Relaxed surfaces of Mo2SeS3 (P3m1)

Miller indices refer to the conventional cell with roughly a = 3.2 Å, c = 13.1 Å. A slab's termination, or an adsorbate's site, needn't be the most stable one. Unless it was free, the lattice is the bulk crystal's, which may come from another functional.

A (0001) slab (4 Mo, 6 S and 2 Se atoms), relaxed in r2SCAN+rVV10 with the first 6 atoms held:
12
Lattice="3.1962 0 0 -1.5981 2.768 0 0 0 36.4956" pbc="T T F"
S 0 1.845 13.633
Mo 0 0 15.19
S 0 1.845 16.75
S 0 0 19.746
Mo 0 1.845 21.291
Se 0 0 23.015
S 0 0 7.207
Mo 0 1.845 8.743
Se 0 0 10.449
S 0 1.845 26.197
Mo 0 0 27.746
S 0 1.845 29.294

A (0001) slab (4 Mo, 6 S and 2 Se atoms), relaxed in r2SCAN+rVV10 with the first 6 atoms held:
12
Lattice="3.1962 0 0 -1.5981 2.768 0 0 0 36.4184" pbc="T T F"
S 0 0 13.403
Mo 0 1.845 14.948
Se 0 0 16.672
S 0 1.845 19.746
Mo 0 0 21.303
S 0 1.845 22.863
S 0 1.845 7.199
Mo 0 0 8.747
S 0 1.845 10.296
S 0 0 25.967
Mo 0 1.845 27.503
Se 0 0 29.208
